Relaxed structures from a DFT study of an adlayer of EtCp on Co(0001)

They can include metastable forms and reference structures, such as a clean host or a free molecule. Learned potentials proposed many of the starting structures, and made any amorphous part.

A slab (C7Co64H9, net moment 102.6 μB), relaxed in rev-vdW-DF2 with the first 32 atoms held:
80
Lattice="9.913 0 0 -4.9565 8.5849 0 0 0 27.5" pbc="T T F"
Co 0 1.431 6
Co 2.478 1.431 6
Co 4.957 1.431 6
Co 7.435 1.431 6
Co -1.239 3.577 6
Co 1.239 3.577 6
Co 3.717 3.577 6
Co 6.196 3.577 6
Co -2.478 5.723 6
Co 0 5.723 6
Co 2.478 5.723 6
Co 4.957 5.723 6
Co -3.717 7.87 6
Co -1.239 7.87 6
Co 1.239 7.87 6
Co 3.717 7.87 6
Co 1.239 0.715 8.001
Co 3.717 0.715 8.001
Co 6.196 0.715 8.001
Co 8.674 0.715 8.001
Co 0 2.862 8.001
Co 2.478 2.862 8.001
Co 4.957 2.862 8.001
Co 7.435 2.862 8.001
Co -1.239 5.008 8.001
Co 1.239 5.008 8.001
Co 3.717 5.008 8.001
Co 6.196 5.008 8.001
Co -2.478 7.154 8.001
Co 0 7.154 8.001
Co 2.478 7.154 8.001
Co 4.957 7.154 8.001
Co 0.002 1.431 10.041
Co 2.478 1.428 10.03
Co 4.959 1.421 10.029
Co 7.441 1.429 10.032
Co -1.233 3.591 10.045
Co 1.241 3.59 10.039
Co 3.726 3.571 10.022
Co 6.2 3.572 10.026
Co -2.465 5.719 10.036
Co 2.474 5.716 10.034
Co 4.961 5.724 10.027
Co -3.714 7.866 10.044
Co -1.231 7.856 10.045
Co 1.235 7.853 10.047
Co 3.718 7.866 10.044
Co 0.004 5.722 10.071
Co 1.236 0.713 11.973
Co 3.711 0.729 11.964
Co 6.21 0.722 11.958
Co 8.673 0.713 11.98
Co 0.006 2.857 11.969
Co 2.491 2.857 11.954
Co 4.965 2.854 11.962
Co 7.431 2.853 11.964
Co 3.748 4.988 11.954
Co 6.176 4.99 11.957
Co -2.495 7.14 11.985
Co 2.497 7.135 11.986
Co 4.958 7.147 11.978
Co -0.002 7.198 12.048
Co -1.267 4.993 12.058
Co 1.282 4.992 12.06
C -0.75 4.738 14.022
C 0.72 4.666 14.02
C 1.228 6.021 13.954
C -1.115 6.143 13.957
C 0.098 6.97 14.037
H 3.691 0.956 14.175
H 2.212 6.299 14.348
H -2.083 6.508 14.318
H 1.268 3.839 14.476
H -1.376 3.982 14.499
H 6.05 0.174 14.686
C 0.221 8.149 14.985
C 3.951 0.453 15.13
H -1.894 8.477 15.457
H 4.138 1.253 15.861
H 0.47 7.732 15.982

A slab (C7Co64H9, net moment 102.8 μB), relaxed in rev-vdW-DF2 with the first 32 atoms held:
80
Lattice="9.913 0 0 -4.9565 8.5849 0 0 0 27.5" pbc="T T F"
Co 0 1.431 6
Co 2.478 1.431 6
Co 4.957 1.431 6
Co 7.435 1.431 6
Co -1.239 3.577 6
Co 1.239 3.577 6
Co 3.717 3.577 6
Co 6.196 3.577 6
Co -2.478 5.723 6
Co 0 5.723 6
Co 2.478 5.723 6
Co 4.957 5.723 6
Co -3.717 7.87 6
Co -1.239 7.87 6
Co 1.239 7.87 6
Co 3.717 7.87 6
Co 1.239 0.715 8.001
Co 3.717 0.715 8.001
Co 6.196 0.715 8.001
Co 8.674 0.715 8.001
Co 0 2.862 8.001
Co 2.478 2.862 8.001
Co 4.957 2.862 8.001
Co 7.435 2.862 8.001
Co -1.239 5.008 8.001
Co 1.239 5.008 8.001
Co 3.717 5.008 8.001
Co 6.196 5.008 8.001
Co -2.478 7.154 8.001
Co 0 7.154 8.001
Co 2.478 7.154 8.001
Co 4.957 7.154 8.001
Co 0.007 1.432 10.038
Co 2.482 1.428 10.035
Co 4.956 1.433 10.038
Co 7.437 1.44 10.039
Co -1.24 3.577 10.025
Co 1.243 3.573 10.036
Co 3.721 3.575 10.037
Co -0.007 5.718 10.036
Co 2.482 5.726 10.026
Co 4.976 5.713 10.039
Co -3.713 7.868 10.038
Co -1.24 7.868 10.038
Co 1.239 7.869 10.035
Co 3.719 7.865 10.029
Co 6.216 3.576 10.061
Co -2.473 5.705 10.067
Co 1.245 0.718 11.975
Co 3.714 0.717 11.976
Co 6.189 0.71 11.961
Co 8.682 0.697 11.959
Co 7.45 2.832 12.038
Co 0.016 2.86 11.988
Co 2.479 2.857 11.972
Co 4.945 2.874 11.982
Co -1.203 5.012 12.032
Co 1.262 5.018 11.957
Co 3.691 5.021 11.958
Co -2.486 7.154 11.98
Co 0.005 7.161 11.965
Co 2.475 7.158 11.977
Co 4.94 7.168 11.962
Co 6.144 5.026 12.076
C -1.414 3.779 13.899
C 7.222 3.061 14.015
C 6.174 4.1 13.997
C -1.658 5.216 13.988
C -3.117 5.405 14.019
H -0.481 3.325 14.263
H 5.179 3.91 14.41
H -0.97 5.9 14.49
H -3.584 6.287 14.462
H 6.162 1.286 14.617
H 7.922 1.136 14.66
C 7.089 1.827 14.881
C 7.08 2.176 16.377
H 6.233 2.833 16.626
H 8.007 2.694 16.666
H 6.994 1.265 16.987

A slab (C7Co64H9, net moment 102.7 μB), relaxed in rev-vdW-DF2 with the first 32 atoms held:
80
Lattice="9.913 0 0 -4.9565 8.5849 0 0 0 27.5" pbc="T T F"
Co 0 1.431 6
Co 2.478 1.431 6
Co 4.957 1.431 6
Co 7.435 1.431 6
Co -1.239 3.577 6
Co 1.239 3.577 6
Co 3.717 3.577 6
Co 6.196 3.577 6
Co -2.478 5.723 6
Co 0 5.723 6
Co 2.478 5.723 6
Co 4.957 5.723 6
Co -3.717 7.87 6
Co -1.239 7.87 6
Co 1.239 7.87 6
Co 3.717 7.87 6
Co 1.239 0.715 8.001
Co 3.717 0.715 8.001
Co 6.196 0.715 8.001
Co 8.674 0.715 8.001
Co 0 2.862 8.001
Co 2.478 2.862 8.001
Co 4.957 2.862 8.001
Co 7.435 2.862 8.001
Co -1.239 5.008 8.001
Co 1.239 5.008 8.001
Co 3.717 5.008 8.001
Co 6.196 5.008 8.001
Co -2.478 7.154 8.001
Co 0 7.154 8.001
Co 2.478 7.154 8.001
Co 4.957 7.154 8.001
Co 0.002 1.429 10.032
Co 2.483 1.421 10.031
Co 4.963 1.428 10.03
Co 7.442 1.432 10.042
Co -1.234 3.591 10.046
Co 1.248 3.57 10.028
Co 3.721 3.573 10.023
Co 6.206 3.587 10.036
Co -0.008 5.713 10.042
Co 2.479 5.724 10.028
Co 4.966 5.722 10.029
Co -3.71 7.854 10.046
Co -1.244 7.856 10.046
Co 1.243 7.866 10.039
Co 3.724 7.867 10.048
Co -2.471 5.722 10.07
Co 1.234 0.73 11.962
Co 3.731 0.72 11.965
Co 6.206 0.715 11.969
Co 8.681 0.713 11.98
Co 0.019 2.852 11.964
Co 2.483 2.854 11.965
Co 4.957 2.858 11.953
Co 7.447 2.86 11.973
Co 1.259 4.991 11.963
Co 3.687 4.99 11.95
Co 6.156 4.991 12.021
Co 0.02 7.138 11.971
Co 2.48 7.148 11.978
Co 4.945 7.141 11.998
Co -1.204 4.995 12.092
Co -2.472 7.196 12.051
C 6.257 6.168 13.873
C -1.92 4.585 14.038
C 6.531 4.74 13.985
C -1.328 5.901 14.034
C -2.397 6.92 14.039
H 4.051 0.864 14.175
H 5.312 6.601 14.236
H -1.437 3.709 14.475
H 5.848 4.037 14.466
H -0.339 6.102 14.452
H 1.716 0.161 14.779
C -2.392 8.079 15.018
C 3.847 0.307 15.114
H -0.227 8.265 15.314
H 3.772 1.058 15.915
H -2.61 7.649 16.017

A slab (C7Co64H9, net moment 102.7 μB), relaxed in rev-vdW-DF2 with the first 32 atoms held:
80
Lattice="9.913 0 0 -4.9565 8.5849 0 0 0 27.5" pbc="T T F"
Co 0 1.431 6
Co 2.478 1.431 6
Co 4.957 1.431 6
Co 7.435 1.431 6
Co -1.239 3.577 6
Co 1.239 3.577 6
Co 3.717 3.577 6
Co 6.196 3.577 6
Co -2.478 5.723 6
Co 0 5.723 6
Co 2.478 5.723 6
Co 4.957 5.723 6
Co -3.717 7.87 6
Co -1.239 7.87 6
Co 1.239 7.87 6
Co 3.717 7.87 6
Co 1.239 0.715 8.001
Co 3.717 0.715 8.001
Co 6.196 0.715 8.001
Co 8.674 0.715 8.001
Co 0 2.862 8.001
Co 2.478 2.862 8.001
Co 4.957 2.862 8.001
Co 7.435 2.862 8.001
Co -1.239 5.008 8.001
Co 1.239 5.008 8.001
Co 3.717 5.008 8.001
Co 6.196 5.008 8.001
Co -2.478 7.154 8.001
Co 0 7.154 8.001
Co 2.478 7.154 8.001
Co 4.957 7.154 8.001
Co 0.005 1.438 10.037
Co 2.489 1.427 10.026
Co 4.966 1.431 10.026
Co 7.448 1.439 10.043
Co 1.23 3.566 10.044
Co 3.72 3.578 10.033
Co 6.211 3.578 10.04
Co -2.468 5.713 10.036
Co -0.007 5.71 10.044
Co 2.482 5.72 10.042
Co 4.963 5.72 10.048
Co -3.715 7.865 10.028
Co -1.232 7.867 10.027
Co 1.245 7.864 10.033
Co 3.723 7.869 10.044
Co -1.232 3.574 10.066
Co 1.272 0.7 11.957
Co 3.729 0.714 11.967
Co 6.196 0.699 11.957
Co 8.701 0.707 11.986
Co 7.398 2.84 12.024
Co 2.494 2.853 11.964
Co 4.939 2.858 11.956
Co 1.251 5.005 11.968
Co 3.722 5.006 11.981
Co 6.199 5.023 11.994
Co -2.471 7.178 11.957
Co 0.007 7.158 11.964
Co 2.483 7.153 11.979
Co 4.966 7.154 11.979
Co 0.035 2.835 12.071
Co -1.234 5.037 12.052
C -2.234 4.29 13.922
C -0.928 2.342 13.976
C 7.594 2.826 14.008
C -0.028 3.473 14.042
C -0.841 4.699 14.023
H 6.856 4.924 14.278
H -0.664 1.351 14.359
H 0.961 3.429 14.501
H -0.525 5.621 14.514
H 6.486 1.071 14.581
H 5.55 2.569 14.621
C 6.543 2.142 14.853
C 6.835 2.28 16.355
H 7.802 1.824 16.614
H 6.87 3.339 16.654
H 6.054 1.784 16.949

A slab (C7Co64H9, net moment 102.7 μB), relaxed in rev-vdW-DF2 with the first 32 atoms held:
80
Lattice="9.913 0 0 -4.9565 8.5849 0 0 0 27.5" pbc="T T F"
Co 0 1.431 6
Co 2.478 1.431 6
Co 4.957 1.431 6
Co 7.435 1.431 6
Co -1.239 3.577 6
Co 1.239 3.577 6
Co 3.717 3.577 6
Co 6.196 3.577 6
Co -2.478 5.723 6
Co 0 5.723 6
Co 2.478 5.723 6
Co 4.957 5.723 6
Co -3.717 7.87 6
Co -1.239 7.87 6
Co 1.239 7.87 6
Co 3.717 7.87 6
Co 1.239 0.715 8.001
Co 3.717 0.715 8.001
Co 6.196 0.715 8.001
Co 8.674 0.715 8.001
Co 0 2.862 8.001
Co 2.478 2.862 8.001
Co 4.957 2.862 8.001
Co 7.435 2.862 8.001
Co -1.239 5.008 8.001
Co 1.239 5.008 8.001
Co 3.717 5.008 8.001
Co 6.196 5.008 8.001
Co -2.478 7.154 8.001
Co 0 7.154 8.001
Co 2.478 7.154 8.001
Co 4.957 7.154 8.001
Co 0.01 1.427 10.027
Co 2.487 1.431 10.026
Co 4.969 1.44 10.042
Co 7.439 1.441 10.039
Co -1.25 3.567 10.045
Co 1.24 3.579 10.032
Co 3.731 3.579 10.04
Co -2.485 5.711 10.042
Co 0.003 5.72 10.042
Co 2.484 5.721 10.048
Co 4.964 5.714 10.034
Co -3.711 7.868 10.026
Co -1.234 7.865 10.033
Co 1.243 7.87 10.044
Co 3.719 7.867 10.029
Co 6.202 3.575 10.066
Co 1.25 0.715 11.967
Co 3.718 0.701 11.957
Co 6.22 0.708 11.982
Co 8.703 0.704 11.959
Co 4.92 2.841 12.025
Co 0.014 2.853 11.965
Co 2.459 2.858 11.956
Co -1.228 5.005 11.969
Co 1.243 5.007 11.981
Co 3.72 5.024 11.997
Co 6.198 5.043 12.042
Co -2.472 7.16 11.963
Co 0.004 7.154 11.98
Co 2.485 7.156 11.979
Co 4.961 7.182 11.955
Co 7.465 2.839 12.08
C 5.176 4.303 13.906
C 6.521 2.383 13.994
C 5.12 2.839 14.01
C 7.397 3.532 14.046
C 6.56 4.741 14.015
H 4.338 4.923 14.257
H 6.804 1.401 14.386
H -1.524 3.514 14.501
H -3.059 5.671 14.506
H 4.048 1.071 14.61
H 3.075 2.546 14.602
C 4.074 2.149 14.857
C 4.341 2.333 16.359
H 5.318 1.913 16.642
H 4.34 3.399 16.631
H 3.567 1.829 16.955

A slab (C14Co64H18, net moment 101.5 μB), relaxed in rev-vdW-DF2 with the first 32 atoms held:
96
Lattice="9.913 0 0 -4.9565 8.5849 0 0 0 27.5" pbc="T T F"
Co 0 1.431 6
Co 2.478 1.431 6
Co 4.957 1.431 6
Co 7.435 1.431 6
Co -1.239 3.577 6
Co 1.239 3.577 6
Co 3.717 3.577 6
Co 6.196 3.577 6
Co -2.478 5.723 6
Co 0 5.723 6
Co 2.478 5.723 6
Co 4.957 5.723 6
Co -3.717 7.87 6
Co -1.239 7.87 6
Co 1.239 7.87 6
Co 3.717 7.87 6
Co 1.239 0.715 8.001
Co 3.717 0.715 8.001
Co 6.196 0.715 8.001
Co 8.674 0.715 8.001
Co 0 2.862 8.001
Co 2.478 2.862 8.001
Co 4.957 2.862 8.001
Co 7.435 2.862 8.001
Co -1.239 5.008 8.001
Co 1.239 5.008 8.001
Co 3.717 5.008 8.001
Co 6.196 5.008 8.001
Co -2.478 7.154 8.001
Co 0 7.154 8.001
Co 2.478 7.154 8.001
Co 4.957 7.154 8.001
Co -0.005 1.441 10.028
Co 2.481 1.429 10.018
Co 4.953 1.428 10.011
Co 7.439 1.443 10.03
Co 1.224 3.572 10.042
Co 3.712 3.59 10.028
Co 6.209 3.573 10.029
Co -2.471 5.713 10.027
Co -0.011 5.711 10.042
Co 4.948 5.728 10.046
Co -3.733 7.86 10.024
Co -1.238 7.873 10.017
Co 1.249 7.857 10.028
Co 3.719 7.857 10.047
Co -1.236 3.578 10.064
Co 2.487 5.727 10.075
Co 1.264 0.707 11.935
Co 6.171 0.725 11.93
Co 2.486 2.837 11.942
Co 4.952 2.834 11.93
Co -2.471 7.182 11.934
Co -0.018 7.174 11.942
Co 3.719 0.716 11.962
Co 8.679 0.714 11.955
Co 7.41 2.847 12.023
Co 1.241 5.011 11.966
Co 6.2 5.013 11.954
Co 4.975 7.161 12.032
Co 0.028 2.827 12.067
Co 3.735 4.95 12.058
Co -1.252 5.051 12.062
Co 2.436 7.198 12.06
C -0.898 2.432 13.968
C 7.652 2.992 14.013
C 0.075 3.498 14.018
C -2.071 4.452 13.953
C -0.662 4.771 14.011
C 3.104 5.221 13.989
C 4.514 5.545 13.955
C 2.362 6.492 13.99
C 4.698 7.005 14.021
C 3.334 7.562 13.961
H -0.669 1.45 14.379
H 5.249 4.857 14.371
H -2.807 5.143 14.364
H 3.097 8.54 14.379
H 1.046 3.37 14.496
H 2.739 4.316 14.475
H -0.298 5.675 14.498
H 1.391 6.616 14.469
H 0.906 0.107 14.698
H 6.491 1.307 14.699
H 5.602 2.81 14.663
H -3.174 7.181 14.701
C 6.592 2.386 14.911
C -4.163 7.617 14.927
C 6.899 2.605 16.4
C 5.418 7.429 16.415
H 6.95 3.678 16.639
H 7.867 2.157 16.675
H 5.34 6.36 16.67
H 4.456 7.902 16.668
H 6.121 2.151 17.033
H -3.718 7.876 17.051

A slab (C14Co64H18, net moment 101.5 μB), relaxed in rev-vdW-DF2 with the first 32 atoms held:
96
Lattice="9.913 0 0 -4.9565 8.5849 0 0 0 27.5" pbc="T T F"
Co 0 1.431 6
Co 2.478 1.431 6
Co 4.957 1.431 6
Co 7.435 1.431 6
Co -1.239 3.577 6
Co 1.239 3.577 6
Co 3.717 3.577 6
Co 6.196 3.577 6
Co -2.478 5.723 6
Co 0 5.723 6
Co 2.478 5.723 6
Co 4.957 5.723 6
Co -3.717 7.87 6
Co -1.239 7.87 6
Co 1.239 7.87 6
Co 3.717 7.87 6
Co 1.239 0.715 8.001
Co 3.717 0.715 8.001
Co 6.196 0.715 8.001
Co 8.674 0.715 8.001
Co 0 2.862 8.001
Co 2.478 2.862 8.001
Co 4.957 2.862 8.001
Co 7.435 2.862 8.001
Co -1.239 5.008 8.001
Co 1.239 5.008 8.001
Co 3.717 5.008 8.001
Co 6.196 5.008 8.001
Co -2.478 7.154 8.001
Co 0 7.154 8.001
Co 2.478 7.154 8.001
Co 4.957 7.154 8.001
Co -0.004 1.441 10.028
Co 2.481 1.429 10.018
Co 4.953 1.428 10.011
Co 7.439 1.443 10.03
Co 1.224 3.572 10.041
Co 3.712 3.59 10.028
Co 6.209 3.573 10.028
Co -2.471 5.712 10.028
Co -0.011 5.711 10.042
Co 4.948 5.728 10.047
Co -3.732 7.859 10.024
Co -1.238 7.872 10.018
Co 1.25 7.857 10.029
Co 3.718 7.857 10.047
Co -1.236 3.578 10.064
Co 2.487 5.727 10.075
Co 1.265 0.706 11.934
Co 6.172 0.724 11.93
Co 2.486 2.836 11.942
Co 4.952 2.833 11.93
Co -2.471 7.181 11.935
Co -0.017 7.173 11.942
Co 3.719 0.715 11.962
Co 8.68 0.714 11.955
Co 7.411 2.847 12.022
Co 1.242 5.01 11.966
Co 6.199 5.012 11.954
Co 4.975 7.161 12.033
Co 0.03 2.826 12.065
Co 3.734 4.948 12.057
Co -1.252 5.049 12.063
Co 2.437 7.198 12.06
C -0.888 2.426 13.965
C 7.658 2.978 14.012
C 0.079 3.497 14.016
C -2.072 4.44 13.955
C -0.665 4.765 14.012
C 3.102 5.218 13.988
C 4.513 5.537 13.954
C 2.364 6.491 13.99
C 4.702 6.997 14.022
C 3.34 7.558 13.961
H -0.653 1.445 14.377
H 5.244 4.846 14.37
H -2.813 5.125 14.365
H 3.107 8.537 14.379
H 1.05 3.373 14.494
H 2.734 4.313 14.473
H -0.304 5.671 14.499
H 1.393 6.617 14.469
H 0.908 0.094 14.711
H 6.488 1.289 14.673
H 5.614 2.802 14.679
H -3.169 7.17 14.7
C 6.602 2.363 14.907
C -4.159 7.603 14.93
C 6.926 2.544 16.398
C 5.425 7.399 16.417
H 7.887 2.072 16.654
H 6.999 3.611 16.66
H 5.356 6.329 16.664
H 4.459 7.863 16.674
H 6.145 2.091 17.028
H -3.714 7.848 17.056

A slab (C14Co64H18, net moment 101.5 μB), relaxed in rev-vdW-DF2 with the first 32 atoms held:
96
Lattice="9.913 0 0 -4.9565 8.5849 0 0 0 27.5" pbc="T T F"
Co 0 1.431 6
Co 2.478 1.431 6
Co 4.957 1.431 6
Co 7.435 1.431 6
Co -1.239 3.577 6
Co 1.239 3.577 6
Co 3.717 3.577 6
Co 6.196 3.577 6
Co -2.478 5.723 6
Co 0 5.723 6
Co 2.478 5.723 6
Co 4.957 5.723 6
Co -3.717 7.87 6
Co -1.239 7.87 6
Co 1.239 7.87 6
Co 3.717 7.87 6
Co 1.239 0.715 8.001
Co 3.717 0.715 8.001
Co 6.196 0.715 8.001
Co 8.674 0.715 8.001
Co 0 2.862 8.001
Co 2.478 2.862 8.001
Co 4.957 2.862 8.001
Co 7.435 2.862 8.001
Co -1.239 5.008 8.001
Co 1.239 5.008 8.001
Co 3.717 5.008 8.001
Co 6.196 5.008 8.001
Co -2.478 7.154 8.001
Co 0 7.154 8.001
Co 2.478 7.154 8.001
Co 4.957 7.154 8.001
Co -0.001 1.43 10.021
Co 2.471 1.43 10.008
Co 4.962 1.438 10.027
Co 7.431 1.439 10.031
Co -1.256 3.572 10.044
Co 1.231 3.592 10.033
Co 3.727 3.574 10.02
Co -2.486 5.711 10.035
Co 2.469 5.728 10.048
Co 4.964 5.715 10.022
Co -3.72 7.874 10.016
Co -1.229 7.858 10.023
Co 3.698 7.858 10.035
Co 6.2 3.575 10.051
Co 0.014 5.724 10.075
Co 1.249 7.853 10.065
Co 3.686 0.728 11.921
Co 8.697 0.703 11.942
Co 0.005 2.839 11.947
Co 2.466 2.842 11.929
Co 3.731 5.013 11.945
Co -2.502 7.172 11.934
Co 4.964 7.179 11.941
Co 1.236 0.718 11.961
Co 6.2 0.71 11.963
Co 4.924 2.844 11.998
Co -1.231 5.015 11.965
Co 6.199 5.037 12.033
Co 7.465 2.825 12.067
Co 1.259 4.963 12.07
Co 2.503 7.147 12.086
Co -0.059 7.207 12.055
C 5.275 4.348 13.869
C 6.495 2.367 13.955
C 5.121 2.892 13.976
C 7.441 3.458 14.025
C 6.676 4.713 13.985
C 0.607 5.242 13.988
C 1.996 5.658 14.002
C -0.21 6.466 13.968
C 0.696 7.595 13.964
C 2.094 7.122 14.08
H 4.507 5.016 14.244
H 6.735 1.391 14.368
H 2.753 5.004 14.427
H -1.2 6.528 14.421
H 0.393 8.547 14.397
H -1.505 3.361 14.519
H 0.286 4.32 14.477
H -2.925 5.618 14.508
H 4.974 7.125 14.469
H 3.846 1.249 14.596
H 8.161 0.284 14.68
H 3.085 2.82 14.65
C 4.04 2.304 14.86
C 3.009 7.852 15.059
C 4.359 7.229 15.383
H 4.262 6.246 15.867
H 2.443 7.976 16.006
H 4.916 7.882 16.071
C 4.385 2.417 16.352
H 5.305 1.861 16.589
H 4.547 3.467 16.642
H 3.573 2.012 16.975

A slab (C14Co64H18, net moment 101.5 μB), relaxed in rev-vdW-DF2 with the first 32 atoms held:
96
Lattice="9.913 0 0 -4.9565 8.5849 0 0 0 27.5" pbc="T T F"
Co 0 1.431 6
Co 2.478 1.431 6
Co 4.957 1.431 6
Co 7.435 1.431 6
Co -1.239 3.577 6
Co 1.239 3.577 6
Co 3.717 3.577 6
Co 6.196 3.577 6
Co -2.478 5.723 6
Co 0 5.723 6
Co 2.478 5.723 6
Co 4.957 5.723 6
Co -3.717 7.87 6
Co -1.239 7.87 6
Co 1.239 7.87 6
Co 3.717 7.87 6
Co 1.239 0.715 8.001
Co 3.717 0.715 8.001
Co 6.196 0.715 8.001
Co 8.674 0.715 8.001
Co 0 2.862 8.001
Co 2.478 2.862 8.001
Co 4.957 2.862 8.001
Co 7.435 2.862 8.001
Co -1.239 5.008 8.001
Co 1.239 5.008 8.001
Co 3.717 5.008 8.001
Co 6.196 5.008 8.001
Co -2.478 7.154 8.001
Co 0 7.154 8.001
Co 2.478 7.154 8.001
Co 4.957 7.154 8.001
Co 2.465 1.43 10.024
Co 4.955 1.434 10.014
Co 7.448 1.428 10.03
Co -1.238 3.599 10.048
Co 1.233 3.591 10.034
Co 3.719 3.575 10.015
Co 6.193 3.574 10.017
Co -2.465 5.725 10.03
Co 2.466 5.723 10.024
Co 4.957 5.738 10.018
Co -3.724 7.877 10.024
Co -1.227 7.86 10.033
Co 1.226 7.857 10.045
Co 3.727 7.874 10.049
Co -0.005 1.426 10.071
Co -0.003 5.726 10.076
Co 3.736 0.735 11.938
Co 6.171 0.733 11.938
Co 2.501 2.863 11.937
Co 7.41 2.868 11.946
Co 3.742 4.987 11.926
Co 6.182 4.983 11.933
Co -2.484 7.159 11.946
Co 1.272 0.733 12.022
Co -0.003 2.868 11.964
Co 4.957 2.861 11.961
Co 2.481 7.15 11.961
Co 4.969 7.125 12.008
Co 8.606 0.728 12.07
Co -1.282 5.012 12.087
Co 1.291 4.998 12.052
Co -0.006 7.186 12.071
C -3.85 8.19 13.854
C 0.749 1.013 13.96
C 9.194 1.074 14.009
C 0.749 4.531 13.99
C -0.72 4.595 14.025
C 1.24 5.891 13.956
C -1.09 5.992 14.026
C 4.863 7.353 13.982
C 3.738 8.304 13.965
C 0.11 6.841 14.073
H -2.893 7.843 14.228
H 3.648 0.767 14.432
H 1.321 3.72 14.441
H 2.215 6.137 14.375
H 2.773 8.049 14.392
H 1.389 1.724 14.486
H 8.644 1.876 14.501
H -1.344 3.838 14.501
H -2.041 6.302 14.451
H 4.055 5.449 14.64
H 6.034 0.079 14.679
H 5.799 5.548 14.667
C 4.886 6.134 14.882
C 0.281 8 15.051
C 4.032 0.292 15.355
H -1.739 8.318 15.839
H 4.325 1.105 16.037
H 0.652 7.571 16.005
C 4.839 6.51 16.37
H 3.911 7.05 16.613
H 5.684 7.163 16.639
H 4.886 5.612 17.005

A slab (C21Co64H27, net moment 100.1 μB), relaxed in rev-vdW-DF2 with the first 32 atoms held:
112
Lattice="9.913 0 0 -4.9565 8.5849 0 0 0 27.5" pbc="T T F"
Co 0 1.431 6
Co 2.478 1.431 6
Co 4.957 1.431 6
Co 7.435 1.431 6
Co -1.239 3.577 6
Co 1.239 3.577 6
Co 3.717 3.577 6
Co 6.196 3.577 6
Co -2.478 5.723 6
Co 0 5.723 6
Co 2.478 5.723 6
Co 4.957 5.723 6
Co -3.717 7.87 6
Co -1.239 7.87 6
Co 1.239 7.87 6
Co 3.717 7.87 6
Co 1.239 0.715 8.001
Co 3.717 0.715 8.001
Co 6.196 0.715 8.001
Co 8.674 0.715 8.001
Co 0 2.862 8.001
Co 2.478 2.862 8.001
Co 4.957 2.862 8.001
Co 7.435 2.862 8.001
Co -1.239 5.008 8.001
Co 1.239 5.008 8.001
Co 3.717 5.008 8.001
Co 6.196 5.008 8.001
Co -2.478 7.154 8.001
Co 0 7.154 8.001
Co 2.478 7.154 8.001
Co 4.957 7.154 8.001
Co 0.007 1.413 9.971
Co 2.49 1.435 10.032
Co 7.417 1.426 9.998
Co -1.241 3.589 9.981
Co 1.243 3.595 10.024
Co 6.186 3.592 10.023
Co -2.468 5.731 10.018
Co 0.022 5.734 10.044
Co 3.725 7.832 10.014
Co -3.724 7.85 10.047
Co 1.238 7.879 10.018
Co 4.972 1.427 10.055
Co 3.711 3.579 10.054
Co 2.467 5.69 10.063
Co 4.958 5.725 10.066
Co -1.231 7.879 10.058
Co 1.209 0.706 11.925
Co 8.655 0.668 11.864
Co -0.056 2.775 11.871
Co 7.435 2.846 11.891
Co -1.188 4.983 11.933
Co 2.454 7.119 11.94
Co 3.692 0.771 12.035
Co 2.434 2.887 12.01
Co 4.94 2.872 11.979
Co 6.286 5.009 12.003
Co -2.462 7.154 11.972
Co 0.006 7.159 12.006
Co 6.264 0.734 12.055
Co 3.743 4.999 12.053
Co 4.94 7.189 12.103
Co 1.218 4.977 12.177
C 0.694 2.096 13.709
C -0.571 2.804 13.763
C -0.258 4.225 13.834
C 0.968 7.951 13.783
C 4.597 1.288 13.913
C 4.546 4.673 13.909
C -3.422 5.997 13.922
C 4.152 6.089 13.851
C -0.426 7.517 13.915
C 3.707 0.146 13.958
C 5.989 0.819 14.022
H 0.787 1.034 13.962
C 1.777 3.046 13.951
C 6.009 4.637 13.959
H 8.391 2.378 14.077
C 5.348 6.92 14.061
C 1.168 4.376 14.171
H 1.773 7.341 14.192
H -0.997 4.903 14.271
H -2.457 6.265 14.349
H 3.234 6.411 14.332
H 4.33 2.233 14.378
H 6.573 3.815 14.393
H 2.74 0.178 14.456
H 3.95 3.972 14.488
H -0.67 6.648 14.524
H 2.6 2.731 14.599
H 7.807 0.834 15.173
C 6.785 1.236 15.243
H 4.458 8.518 15.206
H 6.876 2.331 15.322
C 5.302 7.815 15.285
H -3.7 8.427 15.381
C 1.5 5.056 15.49
H 1.147 6.097 15.519
H 2.587 5.076 15.651
C 6.138 0.727 16.542
H -0.239 4.31 16.6
H 4.217 6.436 16.601
C 5.162 7 16.582
H 1.118 8.214 16.553
H 5.118 1.124 16.659
H 1.183 3.247 16.684
C 0.86 4.299 16.668
H 5.986 6.278 16.684
H 6.73 1.041 17.416
H 5.178 7.664 17.459
H 1.145 4.76 17.626
